Relaxed structures from a DFT study of the gas-phase protolysis Ga(C2H5)3 + HCOOH → Ga(C2H5)2(HCOO) + C2H6

They can include metastable forms and fragments. Learned potentials proposed many of the starting structures.

A free molecule (5 C, 1 Ga, 11 H and 2 O atoms, singlet), relaxed in ωB97X-D3(BJ):
19
pbc="F F F"
Ga 0.109 0.328 0.056
C -0.73 1.605 -1.17
H -1.237 2.378 -0.566
H 0.071 2.135 -1.715
C -1.713 0.956 -2.151
H -1.214 0.2 -2.779
H -2.532 0.446 -1.619
H -2.171 1.696 -2.828
C 1.401 0.437 1.524
H 2.32 0.912 1.138
H 1.003 1.135 2.281
C 1.721 -0.922 2.158
H 0.816 -1.396 2.57
H 2.45 -0.833 2.98
H 2.144 -1.621 1.418
O 0.392 -1.453 -0.939
C -0.621 -1.902 -0.331
H -0.96 -2.939 -0.51
O -1.247 -1.163 0.481

The reactants' complex (7 C, 1 Ga, 17 H and 2 O atoms, singlet), relaxed in ωB97X-D3(BJ):
27
pbc="F F F"
Ga -0.168 -0.425 -0.326
C 0.778 -2.162 -0.342
H 0.036 -2.975 -0.261
H 1.256 -2.296 -1.329
C 1.827 -2.281 0.77
H 1.37 -2.168 1.768
H 2.351 -3.253 0.763
H 2.598 -1.497 0.684
C -1.772 -0.018 -1.419
H -2.48 -0.861 -1.347
H -1.466 0.021 -2.48
C -2.463 1.294 -1.032
H -3.349 1.513 -1.652
H -1.781 2.156 -1.129
H -2.809 1.28 0.017
C 1.023 1.153 0.09
H 1.624 1.012 1.006
H 0.495 2.123 0.189
C 1.975 1.267 -1.114
H 2.561 0.342 -1.245
H 1.418 1.429 -2.053
H 2.694 2.098 -1.017
O -1.227 -0.694 1.586
C -1.374 0.153 2.449
H -1.991 -0.026 3.347
O -0.844 1.355 2.443
H -0.283 1.456 1.638
